Relaxed structures from a DFT study of CHOH adsorbed on Ir(111) precovered with 11.6 F per nm²

They can include metastable forms and reference structures, such as a clean host or a free molecule. Learned potentials proposed many of the starting structures, and made any amorphous part.

A slab (CF12H2Ir96O), relaxed in rev-vdW-DF2 with the first 64 atoms held:
112
Lattice="10.9144 0 0 -5.4572 9.4522 0 0 0 27.5" pbc="T T F"
Ir 1.364 0.788 6
Ir 4.093 0.788 6
Ir 6.822 0.788 6
Ir 9.55 0.788 6
Ir 0 3.151 6
Ir 2.729 3.151 6
Ir 5.457 3.151 6
Ir 8.186 3.151 6
Ir -1.364 5.514 6
Ir 1.364 5.514 6
Ir 4.093 5.514 6
Ir 6.822 5.514 6
Ir -2.729 7.877 6
Ir 0 7.877 6
Ir 2.729 7.877 6
Ir 5.457 7.877 6
Ir 0 0 8.228
Ir 2.729 0 8.228
Ir 5.457 0 8.228
Ir 8.186 0 8.228
Ir -1.364 2.363 8.228
Ir 1.364 2.363 8.228
Ir 4.093 2.363 8.228
Ir 6.822 2.363 8.228
Ir -2.729 4.726 8.228
Ir 0 4.726 8.228
Ir 2.729 4.726 8.228
Ir 5.457 4.726 8.228
Ir -4.093 7.089 8.228
Ir -1.364 7.089 8.228
Ir 1.364 7.089 8.228
Ir 4.093 7.089 8.228
Ir 0 1.575 10.456
Ir 2.729 1.575 10.456
Ir 5.457 1.575 10.456
Ir 8.186 1.575 10.456
Ir -1.364 3.938 10.456
Ir 1.364 3.938 10.456
Ir 4.093 3.938 10.456
Ir 6.822 3.938 10.456
Ir -2.729 6.301 10.456
Ir 0 6.301 10.456
Ir 2.729 6.301 10.456
Ir 5.457 6.301 10.456
Ir -4.093 8.665 10.456
Ir -1.364 8.665 10.456
Ir 1.364 8.665 10.456
Ir 4.093 8.665 10.456
Ir 1.364 0.788 12.684
Ir 4.093 0.788 12.684
Ir 6.822 0.788 12.684
Ir 9.55 0.788 12.684
Ir 0 3.151 12.684
Ir 2.729 3.151 12.684
Ir 5.457 3.151 12.684
Ir 8.186 3.151 12.684
Ir -1.364 5.514 12.684
Ir 1.364 5.514 12.684
Ir 4.093 5.514 12.684
Ir 6.822 5.514 12.684
Ir -2.729 7.877 12.684
Ir 0 7.877 12.684
Ir 2.729 7.877 12.684
Ir 5.457 7.877 12.684
Ir 2.725 0.015 14.882
Ir 5.471 0.019 14.878
Ir 10.899 0.001 14.889
Ir 1.363 2.365 14.934
Ir 4.099 2.376 14.944
Ir 9.549 2.362 14.945
Ir -1.372 7.069 14.879
Ir 1.392 7.073 14.879
Ir 6.817 7.07 14.923
Ir 8.194 0 14.953
Ir 6.826 2.371 14.952
Ir -2.725 4.718 14.96
Ir 0.003 4.709 14.96
Ir 2.739 4.715 14.954
Ir 5.463 4.722 14.959
Ir 4.107 7.085 14.951
Ir 0.008 6.32 17.046
Ir 1.349 8.638 17.043
Ir -4.078 8.685 17.03
Ir -1.401 8.671 16.999
Ir 2.729 1.539 17.09
Ir 5.457 1.533 17.086
Ir 8.179 1.553 17.095
Ir -1.344 3.937 17.115
Ir 1.362 3.932 17.108
Ir 4.098 3.928 17.102
Ir 6.834 3.938 17.105
Ir -2.702 6.339 17.097
Ir 2.727 6.309 17.085
Ir 5.481 6.324 17.105
Ir 4.113 8.676 17.102
Ir 0.027 1.553 17.254
F 0.32 7.692 18.726
F 5.465 1.415 18.991
F 8.039 1.504 19.012
F 4.108 3.921 18.996
F 6.835 3.94 18.999
F -1.341 3.959 19.034
F 1.39 3.976 19.023
F 2.695 6.341 18.988
F 5.507 6.348 19.005
F -2.625 6.461 19.013
F 4.111 8.671 19.031
F 2.893 1.429 19.088
C -0.132 1.533 19.244
H 9.743 1.556 19.619
H 1.737 1.508 19.761
O 0.746 1.5 20.135

A slab (CF12H2Ir96O), relaxed in rev-vdW-DF2 with the first 64 atoms held:
112
Lattice="10.9144 0 0 -5.4572 9.4522 0 0 0 27.5" pbc="T T F"
Ir 1.364 0.788 6
Ir 4.093 0.788 6
Ir 6.822 0.788 6
Ir 9.55 0.788 6
Ir 0 3.151 6
Ir 2.729 3.151 6
Ir 5.457 3.151 6
Ir 8.186 3.151 6
Ir -1.364 5.514 6
Ir 1.364 5.514 6
Ir 4.093 5.514 6
Ir 6.822 5.514 6
Ir -2.729 7.877 6
Ir 0 7.877 6
Ir 2.729 7.877 6
Ir 5.457 7.877 6
Ir 0 0 8.228
Ir 2.729 0 8.228
Ir 5.457 0 8.228
Ir 8.186 0 8.228
Ir -1.364 2.363 8.228
Ir 1.364 2.363 8.228
Ir 4.093 2.363 8.228
Ir 6.822 2.363 8.228
Ir -2.729 4.726 8.228
Ir 0 4.726 8.228
Ir 2.729 4.726 8.228
Ir 5.457 4.726 8.228
Ir -4.093 7.089 8.228
Ir -1.364 7.089 8.228
Ir 1.364 7.089 8.228
Ir 4.093 7.089 8.228
Ir 0 1.575 10.456
Ir 2.729 1.575 10.456
Ir 5.457 1.575 10.456
Ir 8.186 1.575 10.456
Ir -1.364 3.938 10.456
Ir 1.364 3.938 10.456
Ir 4.093 3.938 10.456
Ir 6.822 3.938 10.456
Ir -2.729 6.301 10.456
Ir 0 6.301 10.456
Ir 2.729 6.301 10.456
Ir 5.457 6.301 10.456
Ir -4.093 8.665 10.456
Ir -1.364 8.665 10.456
Ir 1.364 8.665 10.456
Ir 4.093 8.665 10.456
Ir 1.364 0.788 12.684
Ir 4.093 0.788 12.684
Ir 6.822 0.788 12.684
Ir 9.55 0.788 12.684
Ir 0 3.151 12.684
Ir 2.729 3.151 12.684
Ir 5.457 3.151 12.684
Ir 8.186 3.151 12.684
Ir -1.364 5.514 12.684
Ir 1.364 5.514 12.684
Ir 4.093 5.514 12.684
Ir 6.822 5.514 12.684
Ir -2.729 7.877 12.684
Ir 0 7.877 12.684
Ir 2.729 7.877 12.684
Ir 5.457 7.877 12.684
Ir 2.723 0.017 14.87
Ir 5.483 0.013 14.91
Ir 8.203 0.002 14.95
Ir 1.373 2.358 14.933
Ir 4.105 2.369 14.944
Ir 9.552 2.355 14.944
Ir 0.008 4.684 14.919
Ir -1.37 7.074 14.878
Ir 1.39 7.094 14.915
Ir 6.82 7.07 14.921
Ir 5.446 9.449 14.892
Ir 6.83 2.369 14.952
Ir -2.72 4.716 14.954
Ir 2.734 4.722 14.952
Ir 5.463 4.725 14.956
Ir 4.105 7.086 14.955
Ir -0.015 6.317 17.026
Ir -1.373 8.641 17.02
Ir -4.062 8.68 17.029
Ir 2.74 1.53 17.088
Ir 5.455 1.549 17.089
Ir 8.192 1.565 17.092
Ir -1.336 3.94 17.111
Ir 1.358 3.937 17.099
Ir 4.097 3.934 17.096
Ir 6.838 3.945 17.102
Ir -2.694 6.338 17.099
Ir 2.714 6.306 17.094
Ir 5.484 6.322 17.103
Ir 1.338 8.641 17.09
Ir 4.128 8.676 17.102
Ir 0.039 1.552 17.251
F 5.463 1.526 18.987
F 8.063 1.557 19.003
F 4.103 3.93 18.991
F -1.33 3.964 19.03
F 1.383 3.976 19.016
F 6.841 3.954 18.994
F 2.702 6.311 18.993
F 5.507 6.346 19.002
F -2.633 6.444 19.02
F 1.265 8.588 19
F 4.148 8.672 19.025
F 2.903 1.425 19.086
C -0.12 1.529 19.243
H 9.755 1.552 19.615
H 1.749 1.503 19.762
O 0.758 1.496 20.134

A slab (CF12H2Ir96O), relaxed in rev-vdW-DF2 with the first 64 atoms held:
112
Lattice="10.9144 0 0 -5.4572 9.4522 0 0 0 27.5" pbc="T T F"
Ir 1.364 0.788 6
Ir 4.093 0.788 6
Ir 6.822 0.788 6
Ir 9.55 0.788 6
Ir 0 3.151 6
Ir 2.729 3.151 6
Ir 5.457 3.151 6
Ir 8.186 3.151 6
Ir -1.364 5.514 6
Ir 1.364 5.514 6
Ir 4.093 5.514 6
Ir 6.822 5.514 6
Ir -2.729 7.877 6
Ir 0 7.877 6
Ir 2.729 7.877 6
Ir 5.457 7.877 6
Ir 0 0 8.228
Ir 2.729 0 8.228
Ir 5.457 0 8.228
Ir 8.186 0 8.228
Ir -1.364 2.363 8.228
Ir 1.364 2.363 8.228
Ir 4.093 2.363 8.228
Ir 6.822 2.363 8.228
Ir -2.729 4.726 8.228
Ir 0 4.726 8.228
Ir 2.729 4.726 8.228
Ir 5.457 4.726 8.228
Ir -4.093 7.089 8.228
Ir -1.364 7.089 8.228
Ir 1.364 7.089 8.228
Ir 4.093 7.089 8.228
Ir 0 1.575 10.456
Ir 2.729 1.575 10.456
Ir 5.457 1.575 10.456
Ir 8.186 1.575 10.456
Ir -1.364 3.938 10.456
Ir 1.364 3.938 10.456
Ir 4.093 3.938 10.456
Ir 6.822 3.938 10.456
Ir -2.729 6.301 10.456
Ir 0 6.301 10.456
Ir 2.729 6.301 10.456
Ir 5.457 6.301 10.456
Ir -4.093 8.665 10.456
Ir -1.364 8.665 10.456
Ir 1.364 8.665 10.456
Ir 4.093 8.665 10.456
Ir 1.364 0.788 12.684
Ir 4.093 0.788 12.684
Ir 6.822 0.788 12.684
Ir 9.55 0.788 12.684
Ir 0 3.151 12.684
Ir 2.729 3.151 12.684
Ir 5.457 3.151 12.684
Ir 8.186 3.151 12.684
Ir -1.364 5.514 12.684
Ir 1.364 5.514 12.684
Ir 4.093 5.514 12.684
Ir 6.822 5.514 12.684
Ir -2.729 7.877 12.684
Ir 0 7.877 12.684
Ir 2.729 7.877 12.684
Ir 5.457 7.877 12.684
Ir 1.364 7.088 14.846
Ir 2.725 0.003 14.938
Ir 5.443 0.009 14.897
Ir 8.205 0.01 14.923
Ir 4.093 2.351 14.947
Ir 6.833 2.36 14.944
Ir -2.721 4.72 14.946
Ir 0 4.704 14.923
Ir 2.734 4.702 14.912
Ir 5.462 4.722 14.943
Ir -1.381 7.095 14.899
Ir 4.119 7.097 14.912
Ir -1.355 2.356 14.956
Ir 1.37 2.353 14.962
Ir -4.08 7.094 14.951
Ir -5.445 9.451 14.963
Ir 0.036 6.33 17.038
Ir 2.682 6.329 17.027
Ir 1.357 8.621 17.038
Ir 5.47 1.545 17.082
Ir 8.185 1.548 17.096
Ir 0.013 1.567 17.109
Ir 2.754 1.558 17.107
Ir -1.341 3.949 17.097
Ir 6.826 3.932 17.085
Ir 1.372 3.98 17.101
Ir 4.078 3.955 17.083
Ir -2.7 6.298 17.084
Ir 5.434 6.305 17.084
Ir 4.062 8.638 17.102
Ir -4.063 8.653 17.111
Ir -1.295 8.629 17.282
F 8.183 1.524 18.998
F 0.014 1.566 19
F 2.742 1.595 19.016
F 6.827 3.938 18.976
F -1.323 3.963 18.996
F 4.066 3.986 18.984
F 1.375 4.06 19.011
F -2.769 6.179 19.002
F 5.406 6.301 18.984
F -4.063 8.644 19.022
F 4 8.596 19.012
F 5.542 1.686 19.065
C -1.355 8.495 19.264
H -1.898 7.613 19.653
H 5.039 0.668 19.758
O -0.867 9.239 20.147

A slab (CF12H2Ir96O), relaxed in rev-vdW-DF2 with the first 64 atoms held:
112
Lattice="10.9144 0 0 -5.4572 9.4522 0 0 0 27.5" pbc="T T F"
Ir 1.364 0.788 6
Ir 4.093 0.788 6
Ir 6.822 0.788 6
Ir 9.55 0.788 6
Ir 0 3.151 6
Ir 2.729 3.151 6
Ir 5.457 3.151 6
Ir 8.186 3.151 6
Ir -1.364 5.514 6
Ir 1.364 5.514 6
Ir 4.093 5.514 6
Ir 6.822 5.514 6
Ir -2.729 7.877 6
Ir 0 7.877 6
Ir 2.729 7.877 6
Ir 5.457 7.877 6
Ir 0 0 8.228
Ir 2.729 0 8.228
Ir 5.457 0 8.228
Ir 8.186 0 8.228
Ir -1.364 2.363 8.228
Ir 1.364 2.363 8.228
Ir 4.093 2.363 8.228
Ir 6.822 2.363 8.228
Ir -2.729 4.726 8.228
Ir 0 4.726 8.228
Ir 2.729 4.726 8.228
Ir 5.457 4.726 8.228
Ir -4.093 7.089 8.228
Ir -1.364 7.089 8.228
Ir 1.364 7.089 8.228
Ir 4.093 7.089 8.228
Ir 0 1.575 10.456
Ir 2.729 1.575 10.456
Ir 5.457 1.575 10.456
Ir 8.186 1.575 10.456
Ir -1.364 3.938 10.456
Ir 1.364 3.938 10.456
Ir 4.093 3.938 10.456
Ir 6.822 3.938 10.456
Ir -2.729 6.301 10.456
Ir 0 6.301 10.456
Ir 2.729 6.301 10.456
Ir 5.457 6.301 10.456
Ir -4.093 8.665 10.456
Ir -1.364 8.665 10.456
Ir 1.364 8.665 10.456
Ir 4.093 8.665 10.456
Ir 1.364 0.788 12.684
Ir 4.093 0.788 12.684
Ir 6.822 0.788 12.684
Ir 9.55 0.788 12.684
Ir 0 3.151 12.684
Ir 2.729 3.151 12.684
Ir 5.457 3.151 12.684
Ir 8.186 3.151 12.684
Ir -1.364 5.514 12.684
Ir 1.364 5.514 12.684
Ir 4.093 5.514 12.684
Ir 6.822 5.514 12.684
Ir -2.729 7.877 12.684
Ir 0 7.877 12.684
Ir 2.729 7.877 12.684
Ir 5.457 7.877 12.684
Ir 5.463 0 14.853
Ir 4.081 2.375 14.915
Ir 6.845 2.38 14.915
Ir -2.723 4.722 14.949
Ir 2.738 4.729 14.936
Ir 5.459 4.731 14.948
Ir -1.376 7.067 14.884
Ir 1.383 7.073 14.865
Ir 4.112 7.087 14.926
Ir 2.757 9.45 14.92
Ir 0.016 0.002 14.959
Ir -1.345 2.364 14.954
Ir 1.371 2.362 14.965
Ir 0.022 4.73 14.962
Ir 6.82 7.087 14.952
Ir -2.72 9.45 14.952
Ir 5.472 1.535 17.03
Ir 1.37 8.684 17.004
Ir 0.008 1.571 17.11
Ir 2.782 1.557 17.104
Ir 8.166 1.557 17.095
Ir -1.346 3.946 17.103
Ir 4.103 3.929 17.093
Ir 6.819 3.916 17.092
Ir 1.381 3.955 17.11
Ir -2.705 6.306 17.084
Ir 0.009 6.33 17.056
Ir 5.447 6.298 17.096
Ir -4.064 8.663 17.102
Ir -1.324 8.661 17.05
Ir 4.075 8.654 17.097
Ir 2.692 6.331 17.236
F -0.233 7.618 18.776
F 2.85 1.512 19.015
F 8.084 1.498 19.008
F 0.007 1.562 19.002
F 1.367 3.921 19.025
F 6.819 3.894 18.993
F -1.335 3.97 19.001
F -2.656 6.331 18.987
F 5.5 6.296 19.004
F 4.056 8.646 19.022
F -4.035 8.657 19
F 4.152 3.853 19.073
C 2.588 6.533 19.208
H 2.055 7.409 19.617
H 3.541 4.936 19.742
O 3.044 5.782 20.106
